Relaxed point defects in Sr2GeO4 (Pna21)

Each is one defect in a periodic cell, named by the atoms that it adds and removes. Nearby atoms may have rearranged, and its site needn't be the most stable one. Unless it was free, the lattice is the bulk crystal's, which may come from another functional.

One Ge vacancy (Ge15O64Sr32), relaxed in r2SCAN:
111
Lattice="0 5.8769 -9.9359 0 -5.8769 -9.9359 -14.3062 0 -19.8717" pbc="T T T"
O -12.671 -1.108 -34.531
Ge -14.109 1.735 -33.266
O -14.299 -3 -32.104
Sr -12.439 -1.368 -32.001
O -10.7 0.272 -31.262
O -11.479 2.893 -30.552
O -11.426 -2.929 -30.415
Ge -10.575 1.467 -29.986
Sr -13.727 1.567 -29.963
O -13.782 4.969 -29.868
Sr -13.727 -4.228 -29.835
O -13.723 -0.965 -29.611
O -9.116 -0.831 -28.744
O -11.468 1.011 -28.522
Sr -11.388 -1.501 -28.293
O -13.828 2.994 -27.846
O -6.728 0.177 -27.694
O -13.892 -2.902 -27.564
Sr -9.078 1.418 -27.143
Sr -12.675 1.458 -26.285
O -10.846 3.147 -26.256
Sr -12.616 -4.533 -26.166
O -10.57 -2.615 -26.108
O -10.431 -0.257 -25.806
O -11.312 -1.414 -25.744
Ge -11.019 4.329 -24.959
Sr -8.182 -1.573 -24.933
O -5.703 -1.717 -24.728
O -7.963 1.224 -24.724
O -12.496 -3.674 -23.793
O -12.531 0.963 -23.752
O -5.289 1.123 -23.708
O -10.231 3.693 -23.5
Sr -10.152 -4.126 -23.444
Sr -10.15 0.924 -23.399
Ge -14.116 1.623 -23.394
Ge -6.95 1.369 -23.265
O -9.952 -1.682 -23.186
O -7.268 2.917 -22.511
Sr -12.321 -1.439 -22.319
O -7.147 -3.129 -22.155
Sr -5.396 -1.329 -22.115
O -7.424 0.169 -22.072
Sr -8.973 4.229 -21.223
Sr -8.863 -1.586 -21.073
O -10.834 0.176 -21.042
O -4.235 0.202 -20.557
Ge -3.412 1.69 -20.051
Sr -6.599 -4.27 -19.94
Ge -10.581 1.493 -19.926
Sr -6.61 1.589 -19.922
O -6.574 4.185 -19.867
O -1.782 1.177 -19.693
O -8.951 2.028 -19.651
O -8.988 -3.812 -19.639
O -6.543 -1.769 -19.638
O -1.976 -1.809 -18.72
Sr -11.448 -1.504 -18.555
O -9.117 -0.863 -18.601
O -4.3 2.167 -18.589
O -4.271 -3.808 -18.518
Sr -4.295 -1.206 -18.418
O -11.411 1.084 -18.403
Ge -7.486 4.579 -18.399
Ge -7.484 -1.325 -18.207
O -6.718 0.175 -17.646
O -7.336 3.256 -17.275
O -0.092 -0.14 -17.223
Sr -1.937 1.705 -17.208
Sr -9.008 1.354 -17.149
O -7.385 -2.603 -17.017
Sr -5.507 -4.107 -16.215
O -3.625 0.039 -16.248
Sr -5.517 1.826 -16.222
O -3.197 -2.726 -15.692
O -3.213 3.163 -15.668
O -10.229 -0.027 -15.462
Ge -3.889 -1.23 -15.058
Ge -4.054 4.614 -15.057
Sr -0.719 -1.188 -14.981
O -0.749 1.541 -14.877
O -7.875 1.742 -14.821
O -5.524 -1.697 -14.71
Sr -7.906 -1.576 -14.711
O -5.273 1.144 -13.774
Sr -2.991 -4.235 -13.567
O -2.924 -0.859 -13.594
Sr -3.032 1.74 -13.48
O -3.175 4.86 -13.541
Ge -6.935 1.439 -13.353
O -7.577 -0.027 -12.605
O -0.462 3.154 -12.585
O -0.011 0.324 -12.383
Sr -5.354 -1.319 -12.207
O -3.529 -2.981 -11.388
O -3.62 2.907 -11.282
Sr -1.862 4.766 -11.253
Sr -1.743 -1.157 -11.207
O -4.188 0.176 -10.644
Ge -3.403 1.662 -10.074
O -1.764 1.149 -9.755
O -1.964 -1.799 -8.737
Sr -4.296 -1.163 -8.487
Ge -0.312 4.494 -8.504
Ge -0.328 -1.399 -8.286
Sr -1.892 1.777 -7.263
O -0.196 -0.199 -7.003
O -3.626 0.041 -6.229
O -0.528 2.182 -5.036
Sr -0.983 -1.417 -4.89
O -0.784 0.253 -3.039

One interstitial O atom (Ge16O65Sr32), relaxed in r2SCAN with the lattice free:
113
Lattice="0.0026 5.8653 -9.951 0.0202 -0.0459 -19.9294 -14.3158 -11.7355 9.9519" pbc="T T T"
O -0.072 5.549 -27.248
O -2.872 3.101 -25.632
Sr -0.636 4.527 -24.903
O -5.19 0.918 -23.763
Sr -2.908 1.674 -23.511
O -0.434 3.016 -22.707
Sr -8.88 -1.807 -21.299
O -3.545 2.831 -21.313
O -4.288 0.162 -20.575
Ge -3.381 1.603 -20.064
O -6.505 -1.875 -19.914
O -1.777 0.992 -19.739
O -1.932 3.888 -18.792
O -11.398 -5.066 -18.59
O -4.247 2.111 -18.594
Ge -7.458 -1.577 -18.485
Sr -4.183 -1.351 -18.539
Ge -0.276 4.238 -18.394
O -6.488 -0.104 -17.943
O -7.219 -2.791 -17.286
O -0.054 5.563 -17.278
Sr -9.006 -4.6 -17.219
Sr -1.84 1.566 -17.218
Sr -12.576 -4.709 -16.267
Sr -5.411 -4.218 -16.268
O -3.619 -0.094 -16.349
O -10.104 -6.097 -15.653
O -2.933 3.107 -15.611
Ge -3.778 -1.338 -15.12
Sr -7.761 -1.674 -14.962
O -7.765 -4.278 -14.892
O -0.621 1.24 -14.898
Sr -0.645 4.525 -14.94
O -12.57 -6.959 -14.77
O -5.345 -2.004 -14.744
O -5.235 0.995 -13.834
O -2.904 -0.88 -13.633
Sr -10.067 -4.677 -13.532
Sr -2.922 1.663 -13.507
Ge -6.845 -4.585 -13.411
O -7.568 -6.051 -12.723
O -0.418 3.039 -12.723
O -7.072 -3.238 -12.316
Sr -5.303 -1.351 -12.285
Sr -12.471 -7.495 -12.246
O -10.691 -5.854 -11.331
Sr -8.894 -1.743 -11.316
Sr -1.73 -1.237 -11.299
O -3.518 2.874 -11.311
O -11.369 -9.037 -10.673
O -4.174 0.159 -10.713
Ge -10.511 -4.602 -10.112
Ge -3.341 1.608 -10.109
Sr -13.681 -10.469 -9.969
Sr -6.508 -4.182 -9.995
O -13.676 -7.152 -9.919
O -6.541 -1.595 -9.95
O -8.899 -4.017 -9.791
O -1.738 1.014 -9.765
O -9.06 -6.903 -8.854
O -1.925 3.873 -8.844
Sr -11.383 -7.602 -8.568
O -11.39 -5.049 -8.628
Sr -4.209 -1.221 -8.556
O -4.25 1.988 -8.625
Ge -7.454 -1.371 -8.444
Ge -0.282 4.255 -8.425
O -13.873 -8.973 -7.773
O -6.757 0.059 -7.667
O -7.185 -2.763 -7.425
Sr -9.038 -4.52 -7.227
Sr -1.818 1.574 -7.249
O -7.042 -5.786 -6.628
O -10.759 -8.768 -6.365
Sr -12.576 -4.707 -6.293
Sr -5.364 -4.072 -6.287
O -3.588 -0.062 -6.339
O -10.175 -6.043 -5.674
Ge -10.962 -7.533 -5.127
Ge -3.787 -1.296 -5.106
Sr -7.798 -1.538 -5.036
O -0.631 1.225 -4.925
O -12.586 -6.988 -4.786
O -7.901 -3.994 -4.814
O -5.409 -1.864 -4.804
O -12.358 -9.846 -3.858
O -10.067 -7.975 -3.653
Sr -10.084 -4.623 -3.581
O -2.905 -0.862 -3.624
Ge -14.02 -10.165 -3.465
Ge -6.893 -4.505 -3.464
O -7.596 -6.009 -2.825
O -14.26 -11.499 -2.361
Sr -12.471 -7.473 -2.277
O -7.037 -3.252 -2.258
Sr -5.322 -1.363 -2.259
O -10.695 -5.82 -1.371
Sr -1.713 -1.207 -1.334
O -11.386 -9.019 -0.706
Ge -10.53 -4.579 -0.14
Sr -6.524 -4.385 -0.06
Sr -13.668 -10.451 -0.018
O -13.687 -7.118 0.052
O -8.918 -3.993 0.204
O -9.116 -6.892 1.126
Sr -11.41 -7.588 1.403
O -13.856 -8.945 2.196
O -10.792 -8.744 3.615
Ge -10.981 -7.502 4.84
O -12.383 -9.79 6.095
O -10.106 -7.898 6.335
Ge -14.036 -10.142 6.501
O -14.241 -11.461 7.628

One interstitial C atom (CGe16O64Sr32), relaxed in r2SCAN with the lattice free:
113
Lattice="0.0276 5.8796 -9.9411 0.0204 -0.052 -19.9132 -14.3118 11.7432 -9.9109" pbc="T T T"
O -10.781 14.705 -36.138
O -12.352 13.65 -33.684
Sr -10.066 12.944 -33.365
O -7.592 11.584 -32.661
Sr -12.458 15.993 -32.078
O -3.507 8.723 -31.26
O -10.74 11.706 -31.199
O -11.416 14.405 -30.518
Ge -3.316 7.505 -30.002
Ge -10.535 12.963 -29.987
O -6.518 10.024 -29.804
Sr -13.663 12.976 -29.823
O -13.681 16.358 -29.768
O -1.709 6.899 -29.687
O -9.088 10.592 -28.657
O -4.144 8.037 -28.536
O -11.386 12.53 -28.478
Sr -11.403 9.969 -28.426
Ge -7.411 10.294 -28.296
O -13.864 14.52 -27.63
O -0.032 5.558 -27.244
O -7.184 8.964 -27.188
Sr -9.028 12.977 -27.157
O -3.545 5.8 -26.255
Sr -12.579 12.904 -26.16
O -10.755 14.708 -26.195
Sr -5.306 7.735 -26.058
O -10.099 11.513 -25.523
Ge -10.972 10.07 -24.967
Sr -0.628 4.536 -24.89
Sr -7.775 10.212 -24.887
O -7.865 7.738 -24.672
O -12.582 10.664 -24.657
O -5.374 9.936 -24.635
O -5.229 6.861 -23.713
O -12.364 13.654 -23.697
O -2.923 4.97 -23.55
O -10.101 9.651 -23.479
Sr -2.894 7.523 -23.417
Sr -10.068 12.967 -23.416
Ge -6.889 7.222 -23.295
Ge -14.026 13.315 -23.319
O -0.421 3.018 -22.687
O -7.551 11.623 -22.622
Sr -5.305 4.525 -22.216
O -14.273 11.983 -22.215
O -6.997 8.479 -22.091
Sr -12.44 15.983 -22.129
Sr -1.718 4.632 -21.231
Sr -8.885 9.952 -21.243
O -10.705 11.771 -21.23
O -4.18 6.039 -20.627
O -11.222 14.484 -20.55
Ge -3.326 7.484 -20.042
Ge -10.457 12.979 -19.976
Sr -13.661 13.026 -19.875
Sr -6.513 7.45 -19.811
O -8.915 7.565 -19.792
O -6.545 10.085 -19.81
O -13.656 16.328 -19.812
O -1.714 6.904 -19.716
O -1.931 3.922 -18.773
O -9.237 10.42 -18.837
Sr -4.219 4.642 -18.493
O -4.205 7.887 -18.546
Sr -11.494 9.974 -18.455
O -11.392 12.584 -18.511
Ge -0.279 4.257 -18.378
Ge -7.59 10.157 -18.372
O -13.865 14.533 -17.652
O -6.72 5.852 -17.622
O -7.222 8.718 -17.439
O -0.035 5.575 -17.257
Sr -1.847 1.579 -17.214
Sr -9.049 13.208 -17.03
O -3.566 5.808 -16.271
Sr -5.424 7.546 -16.233
Sr -12.593 12.922 -16.202
O -2.964 3.099 -15.57
O -10.079 11.546 -15.56
Ge -3.771 4.59 -15.023
Ge -10.947 10.084 -15.035
O -0.622 1.232 -14.89
Sr -0.616 4.557 -14.91
O -7.788 7.494 -14.873
Sr -7.8 10.115 -14.874
O -5.383 9.876 -14.808
O -12.56 10.666 -14.707
O -5.199 6.895 -13.762
O -2.871 5.032 -13.56
Sr -2.895 7.599 -13.512
O -10.073 9.636 -13.55
Ge -6.868 7.206 -13.392
Ge -14.023 13.343 -13.358
O -0.424 3.044 -12.72
O -7.108 8.573 -12.32
O -14.232 12.004 -12.253
Sr -5.328 4.511 -12.167
O -3.529 2.883 -11.293
Sr -1.705 4.677 -11.28
Sr -8.896 10.028 -11.24
O -4.212 6.097 -10.623
Sr -6.458 7.532 -10.053
O -8.838 7.55 -9.654
O -1.915 3.905 -8.839
Sr -4.19 4.579 -8.588
Ge -0.268 4.261 -8.422
O -6.01 6.266 -7.879
Sr -1.835 1.578 -7.246
C -6.928 5.695 -7.226
O -2.906 3.144 -5.684
Ge -3.79 4.588 -5.148
O -0.623 1.237 -4.924

One interstitial B atom (BGe16O64Sr32), relaxed in r2SCAN with the lattice free:
113
Lattice="-0.0622 -5.8671 -10.0109 0.0332 -0.0552 20.054 -14.2247 11.6511 9.9714" pbc="T T T"
Sr -1.863 -4.259 -7.322
O -2.917 -2.746 -5.69
O -0.625 -4.618 -4.965
O -0.426 -2.833 -2.768
Sr -5.26 -1.329 -2.282
O -3.532 -3.005 -1.384
Sr -1.723 -1.199 -1.316
O -4.201 0.204 -0.679
O -8.894 1.682 0.111
Sr -6.493 1.835 0.121
O -2.054 -1.977 1.141
Sr -4.3 -1.225 1.417
O -4.193 2.094 1.356
Ge -0.418 -1.66 1.583
O -6.773 0.097 2.195
O -7.044 3.102 2.468
O -0.115 -0.3 2.631
Sr -1.878 -4.373 2.758
O -3.585 -0.082 3.63
Sr -12.529 6.937 3.636
Sr -5.355 1.722 3.686
O -10.7 2.868 3.728
O -2.894 -2.777 4.35
O -9.928 5.657 4.389
Ge -3.742 -1.305 4.882
Ge -10.851 4.211 4.868
Sr -0.59 -1.343 5.034
O -7.705 1.685 5.045
Sr -7.697 4.244 4.968
O -0.624 -4.721 5.146
O -12.479 4.766 5.14
O -5.322 3.991 5.187
O -5.157 0.964 6.121
O -12.288 7.749 6.074
O -2.862 -0.862 6.366
Sr -2.858 1.693 6.427
O -9.998 3.764 6.358
Ge -6.802 1.342 6.55
Sr -10.024 7.079 6.488
Ge -13.933 7.365 6.485
O -7.488 5.779 7.1
O -0.473 -2.835 7.229
O -14.175 6.019 7.582
Sr -5.292 -1.338 7.742
O -6.925 2.651 7.691
Sr -8.667 4.286 8.55
O -10.687 5.757 8.637
O -3.558 -3.008 8.698
Sr -1.709 -1.248 8.727
O -11.304 8.452 9.132
O -4.281 0.204 9.36
Ge -10.468 7.047 9.804
Sr -13.704 7.127 9.831
Ge -3.362 1.64 9.883
Sr -6.513 1.483 10.079
O -6.473 4.103 10.055
O -13.695 10.146 10.054
O -1.764 1.016 10.21
O -9.068 4.629 11.067
O -1.951 -1.952 11.201
O -11.362 6.767 11.33
O -4.244 2.074 11.365
Sr -11.4 4.099 11.41
Sr -4.266 -1.241 11.496
Ge -7.394 4.482 11.514
Sr -11.644 9.45 11.495
Ge -0.279 -1.642 11.573
O -6.531 0.138 12.343
O -13.936 8.543 12.328
O -7.12 3.193 12.668
Sr -8.905 7.192 12.671
O -0.045 -0.381 12.77
Sr -8.827 1.454 13.089
O -3.555 -0.1 13.687
Sr -5.289 1.767 13.748
Sr -12.588 6.905 13.734
O -9.973 5.533 14.178
Ge -10.861 4.121 14.815
Ge -3.738 -1.344 14.912
Sr -7.657 4.345 14.994
Sr -0.585 -1.399 15.071
O -7.658 1.815 15.17
O -5.293 3.983 15.233
O -12.446 4.75 15.192
O -5.11 0.986 16.188
Sr -9.985 7.076 16.177
O -12.315 7.748 16.152
O -9.954 3.69 16.278
O -2.861 -0.917 16.404
Sr -2.822 1.676 16.492
Ge -6.749 1.364 16.616
Ge -13.946 7.33 16.595
O -7.491 5.727 17.189
O -14.142 6.002 17.714
O -6.939 2.624 17.809
Sr -12.376 9.977 17.757
O -10.731 5.923 18.469
Sr -8.86 4.121 18.623
Ge -10.112 7.524 19.07
O -11.599 8.408 19.582
Ge -3.283 1.593 19.917
O -6.707 4.405 20.112
Sr -13.412 6.827 20.121
O -13.637 10.502 20.08
O -1.663 1.014 20.219
O -9.337 6.91 20.73
O -9.594 4.559 20.946
B -10.155 5.807 21.072
O -11.393 5.997 21.594
Ge -7.472 4.598 21.737
O -13.759 8.515 22.162
O -10.733 8.735 23.6
Sr -12.309 10.049 27.711

One interstitial F atom (FGe16O64Sr32, net moment 1 μB), relaxed in r2SCAN with the lattice free:
113
Lattice="0.0109 -5.8755 -9.965 -0.056 -0.007 19.9345 -14.3476 11.7128 10.0031" pbc="T T T"
Sr -1.889 -4.292 -7.19
O -3.1 -2.844 -5.623
O -0.76 -4.974 -4.721
O -0.458 -2.854 -2.808
Sr -5.327 -1.376 -2.235
Sr -1.759 -1.253 -1.334
O -4.217 0.16 -0.664
Sr -6.513 1.608 0.028
O -8.906 1.885 0.228
O -1.962 -1.926 1.161
O -4.213 2.046 1.373
Sr -11.376 4.157 1.445
Ge -0.304 -1.559 1.528
Sr -4.255 -1.252 1.462
O -6.69 0.111 2.234
O -0.035 -0.158 2.536
Sr -1.883 -4.286 2.723
O -7.214 3.191 2.664
O -10.767 2.971 3.644
O -3.63 -0.081 3.675
Sr -5.434 1.735 3.718
Sr -12.642 7.107 3.679
O -3.037 -2.801 4.267
O -10.148 5.685 4.294
Sr -0.641 -1.492 4.875
Ge -3.849 -1.343 4.874
Ge -10.984 4.224 4.857
O -0.647 -4.468 5.028
Sr -7.833 4.26 4.994
O -7.807 1.697 5.073
O -5.473 4.056 5.224
O -12.609 4.768 5.173
O -12.451 7.74 6.122
O -5.251 0.953 6.157
O -10.094 3.81 6.344
O -2.977 -1.008 6.384
Sr -2.941 1.61 6.409
Sr -10.121 7.074 6.423
Ge -6.907 1.312 6.547
Ge -14.092 7.346 6.582
O -7.591 5.723 7.242
O -0.401 -2.829 7.302
Sr -5.357 -1.377 7.719
O -7.11 2.625 7.682
O -14.179 6.144 7.856
Sr -1.748 -1.21 8.65
O -3.556 2.84 8.608
Sr -8.894 4.105 8.665
O -10.696 5.899 8.65
O -4.222 0.142 9.296
O -11.366 8.614 9.269
Ge -3.386 1.608 9.845
Ge -10.521 7.167 9.851
Sr -6.55 1.59 10.006
Sr -13.711 7.31 10.022
O -13.744 10.333 10.016
O -6.526 4.145 10.063
O -1.767 1.044 10.193
O -8.949 1.841 10.19
O -9.075 4.913 11.101
O -1.923 -1.979 11.188
O -4.274 2.048 11.324
Sr -11.338 4.211 11.34
O -11.432 6.772 11.334
Sr -4.261 -1.281 11.406
Ge -0.303 -1.516 11.53
Ge -7.44 4.521 11.531
O -6.768 0.109 12.202
O -13.965 8.731 12.334
O -0.044 -0.208 12.619
O -7.277 3.186 12.646
Sr -8.994 7.207 12.71
F -0.182 -2.928 13.606
O -3.642 -0.107 13.604
O -10.852 2.995 13.567
Sr -5.469 1.704 13.661
Sr -12.599 7.077 13.668
O -10.081 5.656 14.279
Ge -3.881 -1.329 14.849
Ge -10.993 4.228 14.811
O -7.848 1.618 15.031
Sr -7.857 4.199 14.993
Sr -0.679 -1.196 15.072
O -5.481 3.973 15.155
O -12.567 4.871 15.188
O -5.26 1.011 16.13
O -12.409 7.805 16.13
O -2.979 -0.865 16.314
O -10.136 3.728 16.295
Sr -2.984 1.717 16.404
Sr -10.119 7.097 16.395
Ge -6.928 1.308 16.515
Ge -14.063 7.456 16.521
O -7.665 5.72 17.173
O -14.34 6.036 17.516
O -7.167 2.648 17.613
Sr -12.491 10.145 17.675
O -3.589 2.866 18.617
Sr -8.953 4.11 18.633
O -10.783 5.895 18.574
O -11.371 8.609 19.211
Ge -3.399 1.598 19.816
Sr -13.721 7.027 19.826
Ge -10.572 7.14 19.803
O -6.572 4.169 20.013
O -13.76 10.567 19.994
O -1.776 1.032 20.106
O -9.151 4.852 21.091
O -11.465 6.667 21.265
Ge -7.493 4.513 21.487
O -13.511 8.83 21.497
Sr -9.071 7.192 22.663
Sr -12.537 10.055 27.595
